Relaxed point defects in CaMg9Si10As20 (P21)

Each is one defect in a periodic cell, named by the atoms that it adds and removes. Nearby atoms may have rearranged, and its site needn't be the most stable one. Unless it was free, the lattice is the bulk crystal's, which may come from another functional.

Mg in place of one As atom (As79Ca4Mg37Si40, charge +4, atomic moments summing to 0.4 μB), relaxed in r2SCAN:
160
Lattice="0 13.1951 0 2.6472 0 15.8804 18.1685 0 0.0055" pbc="T T T"
Mg 7.971 13.065 0.148
As 7.627 9.203 0.226
Mg 2.836 3.271 0.324
As 2.926 12.661 0.443
As 2.951 5.815 0.483
Mg 3.024 10.075 0.639
As 0.712 8.947 0.737
Si 0.68 0.01 0.822
As 0.525 2.365 0.761
Si 0.743 6.58 0.834
Ca 5.225 7.377 1.087
As 11.957 2.363 1.624
Si 14.124 3.286 1.562
As 13.987 5.651 1.639
Si 11.861 6.616 1.638
As 11.992 8.974 1.566
Si 14.154 9.909 1.571
As 13.999 12.272 1.594
Si 11.853 13.191 1.625
Si 7.805 3.444 2.057
As 7.219 5.645 2.42
Si 6.98 10.046 2.385
As 7.18 12.404 2.523
As 4.659 9.603 2.754
Ca 4.345 12.721 2.887
As 18.241 5.913 3.011
Mg 18.009 9.824 3.037
As 18.256 12.436 2.998
Mg 17.942 3.321 3.079
As 15.453 2.566 3.366
Mg 15.699 6.599 3.382
As 15.468 9.197 3.382
Mg 15.712 13.148 3.377
As 10.894 5.915 3.69
As 10.943 12.502 3.694
As 8.53 9.019 3.828
Mg 11.035 9.876 3.811
Mg 11.048 3.303 3.872
As 8.45 2.387 3.966
Si 8.698 6.659 4.022
Si 8.744 13.175 4.046
As 1.885 2.193 4.235
Mg 5.944 4.474 4.477
As 3.596 5.622 4.659
Si 1.43 6.647 4.795
As 1.577 8.991 4.837
Si 3.715 9.918 4.919
Si 1.355 13.167 4.864
Si 14.767 3.307 5.489
Si 14.772 9.88 5.517
As 3.377 12.145 5.488
Si 3.18 3.536 5.649
As 14.851 12.245 5.648
As 14.869 5.665 5.652
Mg 12.439 6.594 5.745
Mg 12.436 13.167 5.768
As 12.548 2.585 5.888
As 12.534 9.188 5.86
As 7.791 5.943 6.107
Mg 7.725 9.935 6.131
As 7.929 12.563 6.177
Mg 7.903 3.321 6.401
As 5.213 2.66 6.494
Mg 5.171 6.683 6.602
As 5.231 9.243 6.579
Mg 5.438 0.032 6.655
As 18.646 5.831 6.828
Mg 18.83 3.184 6.894
As 18.517 12.561 6.914
As 16.326 2.37 6.955
As 16.302 8.957 7.028
Mg 18.76 9.927 7.094
Si 16.285 0.01 7.223
Si 16.396 6.582 7.177
Si 11.596 3.309 7.916
As 11.351 5.669 7.92
As 9.371 8.962 7.906
Si 11.547 9.864 7.893
Si 9.204 6.601 7.994
As 11.411 12.231 7.965
Si 9.278 13.163 8.033
As 9.486 2.324 8.078
Si 4.536 3.317 8.727
Si 4.48 9.934 8.717
As 4.462 5.676 8.867
Mg 1.967 6.583 8.904
As 4.534 12.303 8.891
Mg 2.033 13.149 8.875
As 2.301 2.576 8.951
As 2.271 9.202 9.017
Mg 15.453 3.278 9.22
As 15.63 5.881 9.316
Mg 15.344 9.893 9.251
As 15.582 12.486 9.359
As 12.939 2.599 9.709
Mg 13.084 6.548 9.715
As 12.851 9.152 9.729
Mg 13.074 13.167 9.768
As 8.217 5.886 10.004
Mg 8.357 9.871 10.127
As 8.278 12.475 10.056
Mg 8.391 3.293 10.213
As 5.985 2.355 10.285
Si 6.001 6.629 10.344
As 5.931 8.988 10.299
Si 6.053 13.182 10.414
As 17.366 2.202 10.626
As 17.374 8.873 10.555
Si 19.427 3.23 10.999
Si 17.052 6.614 11.046
As 19.169 5.589 11.121
Si 19.427 9.874 11.053
As 19.199 12.219 11.096
Si 17.032 13.126 11.109
Si 12.179 3.281 11.84
Si 12.064 9.894 11.835
As 12.249 5.642 12.026
Mg 9.793 6.576 12.027
As 12.215 12.248 12.044
Mg 9.779 13.167 12.11
As 9.94 2.603 12.195
As 9.839 9.18 12.177
As 5.239 5.857 12.44
Mg 5.054 3.236 12.523
As 5.293 12.479 12.532
Mg 5.049 9.851 12.595
As 2.522 2.549 12.896
Mg 2.698 6.54 12.876
As 2.524 9.146 12.924
Mg 2.724 13.13 12.881
Ca 16.385 3.343 13.058
Ca 16.266 9.47 13.149
As 16.061 6.212 13.179
As 16.051 12.446 13.153
As 13.726 2.299 13.274
As 13.471 8.977 13.423
Si 13.761 6.648 13.51
Si 13.82 13.136 13.507
Si 8.985 3.384 14.185
Si 8.924 9.877 14.229
Si 6.639 0 14.308
As 6.875 2.369 14.282
As 8.764 5.737 14.321
Si 6.508 6.521 14.272
As 8.781 12.243 14.348
As 6.769 8.916 14.436
Si 19.926 3.291 15.037
Si 20.018 9.878 15.089
As 20.046 5.657 15.179
As 20.031 12.242 15.175
Mg 17.566 13.128 15.206
Mg 17.623 6.581 15.318
As 17.739 2.554 15.433
As 17.844 9.164 15.501
Mg 13.085 3.207 15.583
As 13.229 5.818 15.677
Mg 12.879 9.892 15.749
As 13.138 12.486 15.695
Mg 10.808 6.614 15.826
As 10.443 2.509 15.88

Mg in place of one As atom (As79Ca4Mg37Si40, charge -2, atomic moments summing to 0.3 μB), loosely relaxed in r2SCAN:
160
Lattice="0 13.1951 0 2.6472 0 15.8804 18.1685 0 0.0055" pbc="T T T"
As 7.855 2.603 0.018
Mg 7.941 6.656 0.119
As 7.714 9.255 0.166
Mg 7.932 13.175 0.196
As 2.942 5.916 0.445
As 2.978 12.45 0.477
Mg 3.221 3.314 0.595
As 0.752 8.985 0.741
Mg 3.239 9.832 0.729
As 0.775 2.372 0.791
Si 0.748 6.619 0.839
Si 0.778 13.185 0.9
As 11.98 2.41 1.498
As 11.998 9.018 1.53
Si 11.84 0.045 1.627
Si 14.146 3.32 1.564
As 13.986 5.69 1.558
Si 11.854 6.648 1.618
Si 14.165 9.924 1.572
As 13.996 12.297 1.664
Si 7.223 3.419 2.148
Si 6.999 9.919 2.345
As 7.323 5.761 2.448
As 7.136 12.287 2.52
As 4.944 3.122 2.572
Ca 4.525 0.314 2.664
Ca 4.524 6.11 2.845
As 4.784 9.144 2.771
As 18.251 5.858 3.006
Mg 17.996 9.855 3.024
As 18.163 12.446 3.036
Mg 17.905 3.224 3.057
Mg 15.699 6.57 3.339
As 15.465 9.175 3.38
Mg 15.673 0.069 3.483
As 15.373 2.681 3.473
As 10.95 5.923 3.678
As 10.915 12.557 3.696
As 8.584 2.4 3.787
Mg 11.048 3.293 3.777
As 8.582 9.036 3.844
Mg 11.024 9.948 3.766
Si 8.672 0.031 4.008
Si 8.748 6.675 4.013
Si 3.632 3.05 4.655
As 1.615 8.963 4.74
Si 3.754 9.964 4.758
Si 1.378 6.608 4.859
As 3.442 12.304 4.993
Si 1.174 13.104 5.016
As 0.922 2.236 5.133
As 3.333 5.39 5.427
Si 14.713 9.903 5.5
As 14.783 5.791 5.621
Mg 12.473 0.04 5.748
Si 14.796 3.431 5.703
As 14.88 12.235 5.739
Mg 12.364 6.635 5.755
As 12.473 9.222 5.845
As 12.542 2.658 5.858
Mg 7.673 3.301 6.047
As 7.91 5.924 6.116
Mg 7.69 9.918 6.113
As 7.883 12.533 6.146
As 5.196 2.607 6.526
As 5.166 9.22 6.522
Mg 5.342 0.004 6.603
Mg 5.395 6.609 6.593
Mg 16.933 2.289 6.655
As 18.47 6.027 6.917
Mg 1.683 3.831 6.957
As 16.222 8.995 7.037
As 18.534 12.176 7.016
Mg 18.778 9.608 7.063
Si 16.218 6.655 7.233
Si 16.369 13.094 7.358
Si 11.495 3.308 7.848
As 9.34 2.397 7.874
As 9.353 9 7.917
Si 11.504 9.938 7.87
As 11.381 12.309 7.94
Si 9.22 0.031 7.973
As 11.356 5.68 7.953
Si 9.214 6.628 7.973
Si 4.609 3.289 8.708
Si 4.502 9.92 8.689
As 4.555 5.68 8.871
Mg 2.054 6.602 8.898
As 4.508 12.289 8.887
Mg 1.982 13.14 8.854
Mg 15.328 3.342 8.974
As 2.408 2.556 9.081
As 2.302 9.184 9.064
Mg 15.362 9.826 9.318
As 15.561 5.914 9.381
As 15.554 12.393 9.478
As 12.865 2.62 9.647
Mg 13.033 6.588 9.75
As 12.828 9.198 9.688
Mg 13.066 0.003 9.755
As 8.265 5.927 10.029
As 8.272 12.496 10.021
Mg 8.422 3.318 10.109
Mg 8.398 9.892 10.154
As 17.398 2.228 10.301
As 6.03 2.376 10.319
As 5.964 8.992 10.271
Si 6.047 0.008 10.403
Si 6.038 6.624 10.408
As 17.338 8.849 10.73
Si 19.417 3.275 11.025
Si 17.043 0.024 11.077
As 19.195 5.628 11.097
Si 17.024 6.559 11.123
Si 19.422 9.867 11.071
As 19.189 12.231 11.143
Si 12.131 3.326 11.793
Si 12.126 9.9 11.836
As 12.236 5.684 12.044
As 12.25 12.267 12.047
Mg 9.787 0 12.081
As 9.912 2.618 12.137
Mg 9.778 6.595 12.095
As 9.9 9.215 12.208
Mg 5.078 3.285 12.549
As 5.296 5.908 12.533
As 5.294 12.494 12.528
Mg 5.091 9.878 12.552
As 2.527 2.577 12.925
Mg 2.743 6.552 12.885
As 2.558 9.173 12.927
Mg 2.751 13.156 12.901
Ca 16.451 2.913 12.986
As 16.055 5.888 13.171
Ca 16.343 9.964 13.174
As 16.097 12.854 13.243
As 13.671 2.407 13.252
As 13.664 8.97 13.314
Si 13.768 0.071 13.543
Si 13.82 6.61 13.519
Si 9.002 3.307 14.207
As 6.837 2.368 14.276
As 8.794 5.677 14.328
Si 6.635 6.617 14.347
As 6.812 8.988 14.325
Si 8.962 9.932 14.259
As 8.795 12.3 14.323
Si 6.622 0.002 14.352
Si 20.067 3.298 15.124
Si 20.049 9.903 15.099
As 20.067 5.671 15.188
Mg 17.605 6.561 15.216
As 20.094 12.273 15.212
Mg 17.674 0.023 15.366
As 17.867 2.617 15.463
As 17.854 9.177 15.475
Mg 12.994 3.344 15.566
Mg 12.91 9.89 15.636
As 13.12 5.951 15.685
As 13.126 12.506 15.699

Mg in place of one Si atom (As80Ca4Mg37Si39, charge -2), relaxed in r2SCAN:
160
Lattice="0 13.1951 0 2.6472 0 15.8804 18.1685 0 0.0055" pbc="T T T"
Mg 7.966 6.592 0.149
As 7.698 2.55 0.154
As 7.644 9.181 0.155
Mg 8.01 13.1 0.238
As 2.866 5.87 0.323
As 2.938 12.433 0.373
Mg 3.172 3.292 0.56
As 0.76 2.382 0.723
As 0.758 8.996 0.728
Mg 3.223 9.838 0.655
Si 0.772 0.007 0.81
Si 0.714 6.635 0.797
As 12.031 2.327 1.534
As 12.061 8.972 1.474
Si 14.171 3.305 1.604
As 14.011 5.67 1.595
Si 11.863 6.611 1.626
Si 14.232 9.888 1.609
As 14.023 12.253 1.616
Si 11.831 13.136 1.727
Si 7.102 3.324 2.311
Si 7.024 9.875 2.341
Ca 4.601 0.036 2.527
As 7.354 5.661 2.487
Ca 4.599 6.232 2.54
As 7.227 12.217 2.578
As 4.769 2.925 2.654
As 4.776 9.203 2.703
Mg 18.05 3.273 3.014
As 18.25 5.892 2.978
Mg 18.045 9.889 3.012
As 18.244 12.507 2.984
As 15.513 2.617 3.417
Mg 15.711 6.579 3.377
Mg 15.707 13.191 3.389
As 15.531 9.192 3.455
Mg 11.047 3.287 3.747
As 10.989 5.915 3.712
Mg 11.064 9.896 3.728
As 8.588 2.336 3.838
As 8.6 8.965 3.835
As 10.985 12.509 3.835
Si 8.767 6.606 4.051
Si 8.741 13.16 4.072
Si 3.763 9.898 4.731
Si 1.404 0.009 4.821
As 1.61 2.38 4.793
Si 3.754 3.357 4.774
Si 1.378 6.624 4.832
As 1.594 8.986 4.786
As 3.526 12.232 4.978
As 3.486 5.661 5.115
Si 14.779 3.319 5.54
Si 14.797 9.928 5.578
As 14.881 5.691 5.675
As 14.891 12.297 5.691
Mg 12.464 0.029 5.844
As 12.537 2.635 5.841
Mg 12.459 6.621 5.764
As 12.555 9.229 5.833
Mg 7.746 3.289 6.104
Mg 7.728 9.885 6.115
As 7.942 5.907 6.159
As 7.931 12.497 6.191
As 5.209 2.611 6.479
As 5.171 9.233 6.509
Mg 5.411 13.182 6.536
Mg 5.436 6.64 6.553
As 18.562 5.916 6.87
As 18.583 12.538 6.87
Mg 18.741 3.289 7.046
Mg 18.762 9.917 7.021
As 16.259 2.411 7.102
As 16.294 9.009 7.13
Si 16.347 6.635 7.247
Si 16.351 0.032 7.272
As 9.398 2.385 7.916
Si 11.557 3.309 7.887
As 11.406 5.679 7.943
As 9.414 8.993 7.913
Si 11.573 9.927 7.874
Si 9.267 0.015 8.008
Si 9.265 6.624 7.989
As 11.42 12.291 8.005
Si 4.495 3.332 8.623
Si 4.414 9.917 8.651
Mg 2.083 0.06 8.784
As 4.541 5.7 8.789
Mg 2.051 6.564 8.826
As 4.524 12.289 8.789
As 2.271 2.678 8.991
As 2.191 9.177 8.995
Mg 15.339 3.353 9.352
As 15.653 5.949 9.398
Mg 15.452 9.91 9.437
As 15.654 12.535 9.428
As 12.844 2.609 9.736
Mg 13.1 6.604 9.718
As 12.894 9.189 9.675
Mg 13.062 13.156 9.895
As 8.254 5.905 10.004
As 8.253 12.519 10.031
Mg 8.37 3.295 10.127
Mg 8.361 9.911 10.115
As 5.938 2.385 10.204
As 5.92 8.992 10.193
Si 6.023 0.014 10.331
Si 6.03 6.623 10.328
As 17.415 2.314 10.559
Si 19.423 3.378 11.033
As 19.335 12.26 10.979
Si 17.207 0.031 11.1
As 19.202 5.74 11.087
Si 19.387 9.897 11.051
Si 17.022 6.665 11.205
As 17.212 9.036 11.191
Si 12.071 3.425 11.839
Si 12 9.855 11.77
As 12.172 5.771 11.977
As 12.117 12.125 12.038
Mg 9.706 6.548 12.126
Mg 9.8 13.175 12.081
As 9.862 2.626 12.163
As 9.783 9.131 12.163
As 5.3 5.897 12.449
Mg 5.082 3.278 12.493
Mg 5.091 9.896 12.491
As 5.297 12.509 12.466
Mg 2.752 13.179 12.842
As 2.539 2.61 12.89
Mg 2.765 6.593 12.86
As 2.574 9.203 12.88
Ca 16.265 2.819 13.182
As 16 5.832 13.163
As 16.295 12.926 13.183
As 13.512 2.564 13.318
As 13.472 8.913 13.335
Si 13.761 6.58 13.518
Mg 13.769 0.069 13.559
Ca 16.015 10.135 13.647
Si 8.954 3.279 14.234
Si 8.933 9.907 14.216
As 6.798 2.349 14.26
Si 6.61 6.609 14.273
As 6.777 8.976 14.276
Si 6.638 13.178 14.29
As 8.757 5.646 14.396
As 8.805 12.279 14.355
Si 20.065 3.336 15.078
As 20.031 5.704 15.147
Si 20.077 9.904 15.057
Mg 17.542 6.52 15.187
As 20.101 12.273 15.156
Mg 17.709 0.022 15.312
As 17.901 2.607 15.532
As 17.927 9.108 15.53
Mg 12.905 3.269 15.662
As 13.123 5.892 15.719
Mg 12.811 9.882 15.69
As 13.149 12.419 15.879

Mg in place of one Si atom (As80Ca4Mg37Si39, charge -1, atomic moments summing to 0.5 μB), relaxed in r2SCAN:
160
Lattice="0 13.1951 0 2.6472 0 15.8804 18.1685 0 0.0055" pbc="T T T"
As 7.664 2.541 0.174
Mg 7.947 6.596 0.16
As 7.653 9.189 0.163
As 2.874 5.871 0.334
Mg 7.975 13.093 0.257
As 2.937 12.429 0.371
Mg 3.176 3.292 0.554
As 0.766 2.375 0.718
As 0.762 8.993 0.728
Mg 3.227 9.833 0.656
Si 0.772 0.001 0.809
Si 0.719 6.633 0.8
As 12.036 2.327 1.541
As 12.048 8.978 1.47
Si 14.171 3.312 1.607
As 14.005 5.676 1.596
Si 11.854 6.613 1.629
Si 14.229 9.874 1.605
As 14.02 12.243 1.598
Si 11.836 13.14 1.732
Si 7.089 3.328 2.332
Si 7.02 9.867 2.352
Ca 4.592 0.037 2.526
As 7.341 5.664 2.496
Ca 4.578 6.224 2.576
As 7.216 12.209 2.592
As 4.761 2.925 2.66
As 4.774 9.194 2.707
Mg 18.055 3.266 3.01
As 18.254 5.885 2.978
Mg 18.045 9.885 3.012
As 18.243 12.502 2.981
As 15.514 2.612 3.41
Mg 15.718 6.576 3.375
Mg 15.706 13.183 3.378
As 15.528 9.187 3.453
As 10.981 5.915 3.712
Mg 11.063 9.882 3.742
As 8.592 2.333 3.836
Mg 11.047 3.288 3.758
As 8.597 8.962 3.844
As 10.979 12.497 3.826
Si 8.76 6.605 4.057
Si 8.737 13.157 4.074
Si 3.761 9.894 4.733
Si 1.405 0.002 4.816
As 1.611 2.372 4.788
Si 3.752 3.352 4.781
Si 1.377 6.62 4.833
As 1.593 8.981 4.785
As 3.525 12.227 4.975
As 3.476 5.648 5.152
Si 14.781 3.316 5.532
Si 14.797 9.925 5.577
As 14.88 5.687 5.67
As 14.89 12.292 5.682
Mg 12.465 0.024 5.828
As 12.541 2.63 5.844
Mg 12.459 6.615 5.76
As 12.559 9.22 5.845
Mg 7.747 3.283 6.105
Mg 7.723 9.884 6.123
As 7.94 5.9 6.165
As 7.928 12.497 6.193
As 5.213 2.606 6.48
As 5.167 9.232 6.515
Mg 5.404 13.177 6.535
Mg 5.438 6.642 6.561
As 18.559 5.911 6.87
As 18.587 12.53 6.865
Mg 18.751 3.286 7.038
Mg 18.766 9.911 7.019
As 16.268 2.404 7.083
As 16.297 9.006 7.127
Si 16.348 6.634 7.237
Si 16.358 0.026 7.255
As 9.399 2.387 7.923
Si 11.555 3.312 7.88
As 11.407 5.68 7.945
As 9.413 8.989 7.919
Si 11.569 9.927 7.877
Si 9.262 0.017 8.006
Si 9.264 6.621 7.992
As 11.413 12.29 7.986
Si 4.503 3.333 8.622
Si 4.411 9.915 8.657
Mg 2.08 0.054 8.783
As 4.541 5.699 8.795
Mg 2.05 6.557 8.823
As 4.521 12.287 8.79
As 2.281 2.673 8.986
As 2.187 9.169 8.997
Mg 15.35 3.36 9.32
As 15.644 5.95 9.386
Mg 15.465 9.896 9.439
As 15.656 12.523 9.409
As 12.857 2.609 9.722
Mg 13.103 6.623 9.705
As 12.898 9.213 9.688
Mg 13.07 13.149 9.842
As 8.255 5.904 10.01
As 8.246 12.517 10.026
Mg 8.379 3.292 10.137
Mg 8.358 9.909 10.115
As 5.944 2.386 10.206
As 5.918 8.989 10.198
Si 6.018 0.017 10.33
Si 6.028 6.622 10.335
As 17.428 2.305 10.511
Si 19.433 3.373 11.024
As 19.334 12.242 10.978
Si 17.217 0.029 11.06
As 19.198 5.733 11.089
Si 19.381 9.877 11.055
Si 17.015 6.647 11.191
As 17.2 9.019 11.22
Si 12.054 3.451 11.791
Si 12.03 9.896 11.787
As 12.165 5.8 11.972
As 12.127 12.19 12.017
Mg 9.693 6.586 12.118
Mg 9.774 13.156 12.081
As 9.881 2.607 12.185
As 9.812 9.175 12.168
Mg 5.074 3.278 12.489
As 5.299 5.896 12.454
Mg 5.091 9.897 12.493
As 5.297 12.51 12.465
Mg 2.752 13.168 12.84
As 2.532 2.599 12.889
Mg 2.767 6.594 12.858
As 2.574 9.2 12.881
Ca 16.342 2.781 13.142
As 15.963 5.811 13.155
As 16.326 12.952 13.165
As 13.521 2.685 13.347
As 13.49 8.934 13.352
Mg 13.831 0.068 13.546
Si 13.74 6.592 13.531
Ca 16.031 10.158 13.674
As 6.801 2.352 14.247
Si 8.951 3.293 14.244
Si 8.934 9.908 14.227
Si 6.607 6.607 14.279
As 6.781 8.973 14.273
Si 6.632 13.18 14.29
As 8.762 5.657 14.381
As 8.799 12.278 14.36
Si 20.073 3.335 15.078
As 20.04 5.701 15.144
Si 20.077 9.893 15.059
Mg 17.548 6.491 15.185
As 20.103 12.262 15.153
Mg 17.729 0.039 15.322
As 17.899 2.624 15.529
As 17.929 9.084 15.532
As 13.109 5.884 15.721
Mg 12.803 9.926 15.694
Mg 12.849 3.257 15.756
As 13.139 12.493 15.856

Si in place of one As atom (As79Ca4Mg36Si41, charge -1), loosely relaxed in r2SCAN:
160
Lattice="0 13.1951 0 2.6472 0 15.8804 18.1685 0 0.0055" pbc="T T T"
Mg 7.913 0.001 0.224
As 7.702 2.615 0.175
Mg 7.94 6.595 0.181
As 7.689 9.201 0.176
As 2.894 5.868 0.348
As 2.907 12.395 0.36
Mg 3.215 3.262 0.604
As 0.77 2.377 0.702
As 0.765 8.991 0.723
Mg 3.242 9.803 0.68
Si 0.756 0.008 0.807
Si 0.739 6.624 0.795
As 12.035 2.387 1.528
As 12.036 8.98 1.522
Si 11.849 0.019 1.644
Si 14.198 3.307 1.588
As 14.016 5.673 1.605
Si 11.866 6.612 1.644
Si 14.196 9.908 1.593
As 14.001 12.273 1.615
Si 7.008 3.323 2.355
Si 7.016 9.876 2.358
As 7.346 5.675 2.509
As 7.207 12.231 2.536
Ca 4.533 13.186 2.564
Si 4.759 2.877 2.658
Ca 4.547 6.088 2.673
As 4.784 9.144 2.726
Mg 18.091 3.259 3.014
As 18.257 5.884 2.972
Mg 18.058 9.877 3.018
As 18.249 12.49 2.986
Mg 15.724 0.003 3.376
As 15.526 2.619 3.405
Mg 15.733 6.589 3.375
As 15.512 9.209 3.413
As 10.984 5.919 3.72
As 10.932 12.509 3.704
As 8.603 2.36 3.816
Mg 11.044 3.292 3.777
Mg 11.047 9.896 3.767
As 8.598 8.981 3.852
Si 8.696 0.001 4.044
Si 8.761 6.624 4.051
Si 3.796 3.322 4.718
Si 3.779 9.882 4.747
Si 1.411 0.003 4.828
As 1.625 2.361 4.797
Si 1.394 6.617 4.827
As 1.607 8.975 4.795
As 3.516 12.198 5.058
As 3.441 5.609 5.277
Si 14.79 3.328 5.53
Si 14.783 9.933 5.533
Mg 12.431 0.013 5.749
As 14.876 5.698 5.664
As 14.873 12.302 5.667
Mg 12.455 6.622 5.765
As 12.555 2.623 5.853
As 12.547 9.233 5.855
Mg 7.733 3.283 6.089
Mg 7.728 9.898 6.122
As 7.961 5.905 6.165
As 7.925 12.509 6.18
As 5.2 2.631 6.504
As 5.201 9.225 6.52
Mg 5.402 0.027 6.561
Mg 5.448 6.631 6.561
As 18.55 5.942 6.871
As 18.573 12.52 6.875
Mg 18.799 3.323 7.006
Mg 18.776 9.899 7.031
As 16.309 2.411 7.052
As 16.288 9.006 7.06
Si 16.353 0.04 7.231
Si 16.333 6.635 7.239
As 9.402 2.401 7.918
Si 11.556 3.326 7.882
As 9.402 8.993 7.929
Si 11.55 9.928 7.887
Si 9.253 0.032 7.999
As 11.415 5.695 7.96
Si 9.26 6.622 8.005
As 11.407 12.296 7.959
Si 4.486 3.333 8.644
Si 4.471 9.932 8.656
Mg 2.043 0.018 8.848
As 4.548 5.707 8.815
Mg 2.063 6.59 8.818
As 4.522 12.304 8.824
As 2.254 2.641 8.996
As 2.248 9.221 9.004
Mg 15.398 3.323 9.293
Mg 15.391 9.929 9.302
As 15.603 5.929 9.38
As 15.612 12.531 9.372
As 12.883 2.616 9.708
As 12.877 9.213 9.713
Mg 13.079 0.004 9.763
Mg 13.073 6.599 9.771
As 8.278 5.928 10.043
As 8.268 12.527 10.035
Mg 8.366 3.315 10.125
Mg 8.368 9.917 10.13
As 5.934 2.398 10.23
As 5.939 8.997 10.227
Si 6.03 0.03 10.358
Si 6.04 6.627 10.355
As 17.312 2.343 10.781
As 17.312 8.948 10.778
Si 19.419 3.319 11.036
Si 19.42 9.915 11.043
Si 17.045 0.032 11.118
As 19.205 5.686 11.071
Si 17.05 6.637 11.106
As 19.202 12.28 11.088
Si 12.088 3.305 11.832
Si 12.079 9.907 11.833
As 12.23 5.669 12.049
As 12.227 12.27 12.039
Mg 9.769 0.004 12.117
Mg 9.77 6.59 12.13
As 9.862 2.623 12.171
As 9.856 9.214 12.179
Mg 5.094 3.302 12.514
As 5.307 5.918 12.475
Mg 5.093 9.89 12.518
As 5.3 12.503 12.48
As 2.557 2.6 12.886
Mg 2.761 6.573 12.856
As 2.556 9.191 12.894
Mg 2.762 13.178 12.864
As 16.048 6.083 13.194
As 16.038 12.644 13.198
Ca 16.247 3.149 13.303
Ca 16.242 9.701 13.313
As 13.54 2.366 13.371
As 13.516 8.971 13.388
Si 13.761 6.629 13.548
Si 13.755 0.023 13.551
As 6.813 2.358 14.251
Si 8.964 3.301 14.255
Si 6.62 6.615 14.3
As 6.808 8.979 14.286
Si 8.959 9.913 14.254
Si 6.622 13.19 14.307
As 8.778 5.672 14.366
As 8.79 12.279 14.358
Si 20.069 3.312 15.069
As 20.049 5.681 15.148
Si 20.078 9.923 15.074
As 20.053 12.288 15.158
Mg 17.619 6.573 15.268
Mg 17.61 13.162 15.27
As 17.907 2.552 15.522
As 17.919 9.158 15.533
Mg 12.868 3.292 15.702
As 13.131 5.905 15.719
Mg 12.858 9.898 15.72
As 13.109 12.509 15.725

Si in place of one Ca atom (As80Ca3Mg36Si41, charge +2), relaxed in r2SCAN:
160
Lattice="0 13.1951 0 2.6472 0 15.8804 18.1685 0 0.0055" pbc="T T T"
Mg 7.931 6.605 0.088
As 7.728 9.197 0.118
Mg 7.918 0.008 0.181
As 7.685 2.648 0.161
As 2.935 12.427 0.351
Mg 3.241 3.258 0.638
Mg 3.211 9.85 0.599
As 3.188 5.931 0.664
Si 0.776 0.005 0.838
As 0.808 2.376 0.757
As 0.791 9.009 0.792
Si 0.86 6.66 0.997
As 12.04 2.371 1.504
As 12.01 8.983 1.538
Si 11.834 0.008 1.625
Si 14.193 3.313 1.598
As 13.964 5.675 1.642
Si 11.804 6.619 1.613
Si 14.181 9.897 1.586
As 13.986 12.263 1.621
Si 6.942 3.328 2.293
Si 7.074 9.833 2.29
As 6.94 5.774 2.422
As 7.182 12.185 2.47
Si 4.62 6.632 2.593
Ca 4.512 13.051 2.598
As 4.748 2.667 2.674
As 4.752 9.089 2.716
Mg 18.056 3.243 3.038
As 18.269 12.53 3.024
As 18.246 5.875 3.072
Mg 18.031 9.921 3.052
As 15.516 2.605 3.405
Mg 15.69 6.599 3.401
As 15.509 9.21 3.401
Mg 15.703 13.181 3.393
As 10.738 5.872 3.606
Mg 11.008 3.253 3.736
As 10.88 12.535 3.689
As 8.518 2.387 3.781
Mg 11.04 9.909 3.78
As 8.553 8.997 3.87
Si 8.543 6.657 4.041
Si 8.634 13.188 4.018
Si 3.797 3.34 4.69
As 3.675 5.788 4.678
As 1.642 2.401 4.804
Si 1.417 6.643 4.836
As 1.565 8.989 4.837
Si 1.431 0.004 4.864
Si 3.735 9.821 4.852
As 3.526 12.139 5.091
Si 14.782 3.322 5.521
Si 14.78 9.9 5.528
Mg 12.422 0.016 5.732
As 14.871 5.688 5.692
Mg 12.366 6.56 5.676
As 14.864 12.27 5.681
As 12.538 2.635 5.816
As 12.544 9.183 5.83
Mg 7.723 3.259 6.103
Mg 7.684 9.937 6.142
As 7.876 5.876 6.158
As 7.873 12.544 6.165
As 5.159 2.697 6.506
Mg 5.373 0.066 6.588
Mg 5.395 6.578 6.615
As 5.19 9.174 6.571
As 18.676 5.877 6.895
As 18.589 12.542 6.908
As 16.281 2.387 7.049
As 16.312 8.984 7.045
Mg 18.764 3.245 7.065
Mg 18.767 9.929 7.102
Si 16.346 0.021 7.235
Si 16.413 6.616 7.209
As 9.405 2.387 7.894
Si 11.551 3.322 7.856
As 11.382 5.69 7.919
As 9.386 8.992 7.89
Si 11.548 9.903 7.856
As 11.395 12.273 7.928
Si 9.25 0.022 7.975
Si 9.232 6.629 7.96
Si 4.437 3.335 8.684
Si 4.457 9.929 8.699
As 4.506 12.302 8.833
As 4.482 5.701 8.896
Mg 2.023 13.191 8.93
As 2.229 2.616 9.043
Mg 2.006 6.621 8.965
As 2.239 9.232 9.055
Mg 15.393 3.314 9.295
Mg 15.392 9.899 9.292
As 15.681 5.91 9.354
As 15.629 12.505 9.378
As 12.881 2.6 9.674
Mg 13.124 6.582 9.682
As 12.876 9.193 9.679
Mg 13.087 13.178 9.724
As 8.254 5.913 9.994
As 8.255 12.519 10.006
Mg 8.381 3.308 10.097
Mg 8.381 9.911 10.111
As 5.951 2.396 10.199
As 5.947 9.001 10.251
Si 6.025 0.028 10.352
Si 6.038 6.636 10.409
As 17.321 2.318 10.752
As 17.33 8.914 10.751
Si 17.036 0.021 11.142
Si 19.412 3.305 11.09
Si 19.411 9.918 11.097
As 19.204 5.663 11.195
Si 17.054 6.617 11.151
As 19.191 12.273 11.163
Si 12.098 3.308 11.795
Si 12.106 9.904 11.805
As 12.28 5.67 11.971
Mg 9.832 6.611 11.994
As 12.248 12.263 12.009
As 9.874 2.614 12.14
Mg 9.797 13.19 12.056
As 9.879 9.225 12.155
Mg 5.096 3.285 12.488
Mg 5.09 9.908 12.524
As 5.299 12.522 12.486
As 5.321 5.908 12.593
As 2.575 2.591 12.925
Mg 2.787 6.598 12.919
As 2.569 9.202 12.938
Mg 2.758 13.168 12.924
As 16.068 6.06 13.241
As 16.041 12.665 13.229
Ca 16.254 3.108 13.286
As 13.554 8.964 13.349
Ca 16.285 9.715 13.292
As 13.525 2.367 13.354
Si 13.753 0.026 13.534
Si 13.77 6.62 13.523
Si 8.967 3.309 14.201
As 8.875 5.679 14.234
Si 8.986 9.94 14.218
Si 6.644 0.015 14.286
As 6.808 2.391 14.269
As 6.844 8.993 14.271
As 8.812 12.306 14.311
Si 6.76 6.64 14.367
Si 20.133 3.315 15.113
Si 20.081 9.908 15.119
As 20.05 12.279 15.223
Mg 17.614 0.016 15.298
As 20.272 5.684 15.269
Mg 17.721 6.521 15.318
As 17.941 2.619 15.524
As 17.928 9.123 15.544
Mg 12.89 3.284 15.686
As 13.105 5.895 15.689
Mg 12.911 9.91 15.674
As 13.092 12.517 15.707
